Relaxed structures from a DFT study of gaseous OsOF3; name: trifluorooxoosmium

They can include metastable forms and fragments. An ion may have rearranged or come apart. Learned potentials proposed many of the starting structures.

The neutral form of OsOF3 (3 F, 1 O and 1 Os atoms, doublet), relaxed in ωB97X-D3(BJ):
5
pbc="F F F"
Os -0.056 -0.136 0.005
O 0.107 -1.675 -0.551
F 0.416 1.645 0.135
F 0.857 -0.308 1.604
F -1.325 0.474 -1.193

The cation of OsOF3 (3 F, 1 O and 1 Os atoms, charge +1, triplet), relaxed in ωB97X-D3(BJ):
5
pbc="F F F"
Os -0.04 -0.154 -0.013
O 0.366 -1.548 -0.762
F 0.94 1.321 -0.376
F 0.331 -0.16 1.751
F -1.597 0.541 -0.599

The anion of OsOF3 (3 F, 1 O and 1 Os atoms, charge -1, singlet), relaxed in ωB97X-D3(BJ):
5
pbc="F F F"
Os -0.029 -0.138 -0.012
O -0.377 -1.75 -0.146
F 0.366 1.702 0.142
F 1.403 -0.313 1.305
F -1.363 0.5 -1.288
